Relaxed structures: Fm-3m Pb(100) on I4/m Ti5Se4(110)

4 cells of Pb(100) on 2 of Ti5Se4(110), with [011] along [001]; the film is strained by −0.7% and −2.7% in the plane and +3.2% along its normal. The learned potential PET-MAD placed the film on the substrate, for up to three pairs of terminations. DFT then relaxed up to 6 Å on each side of the interface, with the rest of the substrate held and the rest of the film rigid, and the same atoms of each slab alone.

The interface (Pb20Se16Ti20), relaxed in r2SCAN+rVV10:
56
Lattice="3.4847 0 0 0 13.6585 0 0 0 38.4" pbc="T T F"
Se 3.484 1.457 7.098
Se 1.741 8.286 7.098
Ti 3.483 6.422 7.402
Ti 1.74 13.251 7.402
Se 1.742 4.587 7.845
Se 3.484 11.417 7.845
Ti 1.742 2.245 8.87
Ti 0 9.075 8.87
Ti 0.001 0.012 9.375
Ti 1.743 6.841 9.375
Ti 3.484 4.64 9.779
Ti 1.742 11.469 9.779
Se 3.483 2.273 10.8
Se 1.741 9.102 10.8
Ti 1.742 0.447 11.533
Ti 0 7.276 11.533
Se 1.742 5.36 11.588
Se 0 12.189 11.588
Se 1.749 1.466 13.906
Se 3.479 8.296 13.906
Ti 1.735 6.384 13.959
Ti 0.009 13.213 13.96
Se 3.476 4.578 14.667
Se 1.753 11.407 14.667
Ti 0.006 2.204 15.721
Ti 1.738 9.034 15.723
Ti 1.754 0.004 16.157
Ti 3.474 6.833 16.156
Ti 1.728 4.597 16.568
Ti 0.016 11.426 16.569
Se 1.746 2.236 17.61
Se 3.483 9.065 17.613
Se 3.466 5.367 18.343
Se 1.763 12.196 18.344
Ti 3.482 0.467 18.433
Ti 1.748 7.296 18.43
Pb 1.169 1.746 20.929
Pb 0.63 8.579 20.944
Pb 1.192 5.259 21.291
Pb 0.539 12.1 21.291
Pb 2.399 0.227 23.6
Pb 2.82 7.059 23.592
Pb 2.718 3.586 23.724
Pb 2.49 10.415 23.715
Pb 0.869 1.894 26.143
Pb 0.869 5.309 26.143
Pb 0.869 8.723 26.143
Pb 0.869 12.138 26.143
Pb 2.606 0.181 28.787
Pb 2.606 3.596 28.787
Pb 2.606 7.01 28.787
Pb 2.606 10.425 28.787
Pb 0.867 1.89 31.233
Pb 0.867 5.304 31.233
Pb 0.867 8.719 31.233
Pb 0.867 12.134 31.233

The strained slab of Fm-3m Pb(100) alone (Pb20), relaxed in r2SCAN+rVV10:
20
Lattice="3.4847 0 0 0 13.6585 0 0 0 24" pbc="T T F"
Pb 0.871 1.904 7.075
Pb 0.871 5.318 7.075
Pb 0.871 8.733 7.075
Pb 0.871 12.147 7.075
Pb 2.612 0.196 9.45
Pb 2.612 3.611 9.45
Pb 2.612 7.025 9.45
Pb 2.612 10.44 9.45
Pb 0.873 1.904 11.993
Pb 0.873 5.319 11.993
Pb 0.873 8.733 11.993
Pb 0.873 12.148 11.993
Pb 2.61 0.191 14.637
Pb 2.61 3.606 14.637
Pb 2.61 7.02 14.637
Pb 2.61 10.435 14.637
Pb 0.871 1.9 17.082
Pb 0.871 5.314 17.082
Pb 0.871 8.729 17.082
Pb 0.871 12.143 17.082
